Relaxed surfaces of SnNb2O6 (C2/c)

Miller indices refer to the conventional cell with roughly a = 17.1 Å, b = 4.9 Å, c = 5.6 Å, beta = 90.8°. A slab's termination, or an adsorbate's site, needn't be the most stable one. Unless it was free, the lattice is the bulk crystal's, which may come from another functional.

A (110) slab with NH3 added as an adsorbate (H3NNb8O24Sn4), relaxed in r2SCAN with the first 25 atoms held:
40
Lattice="5.5874 0 0 -0.2149 8.9261 0 0 0 25.1652" pbc="T T F"
O 1.106 3.983 5.756
Nb 1.236 3.802 7.439
O 2.065 8.759 7.544
Sn 3.378 7.027 7.58
O 0.247 2 7.887
O 2.863 2.756 7.918
O 1.937 5.512 8.087
O 5.119 4.37 8.408
Nb 1.036 0.415 8.713
O 0.077 7.672 9.077
Nb 4.267 2.849 9.151
O 4.552 0.947 9.745
O 2.997 7.279 9.719
Sn 1.132 6.108 10.038
O 1.937 0.904 10.297
O 3.15 3.374 10.572
O 0.299 3.107 10.659
Nb 3.49 8.621 10.992
Nb 1.667 2.535 11.673
O 4.859 8.049 12.006
O 2.008 7.782 12.093
O 3.435 1.326 12.369
Sn 4.025 5.049 12.627
O 0.82 1.283 12.92
O 2.16 3.878 12.946
Nb 0.83 8.291 13.47
O 5.022 3.508 13.663
Nb 4.24 1.861 14.062
O -0.02 6.727 14.201
O 4.987 0.119 14.612
O 3.175 5.62 14.56
O 2.183 8.329 14.792
Sn 1.62 4.24 14.978
O 2.824 2.361 15.067
Nb 3.855 7.328 15.18
N 5.302 2.054 16.248
H 0.697 1.789 16.266
H 5.199 2.931 16.747
H 4.805 1.342 16.776
O 4.056 7.243 16.878
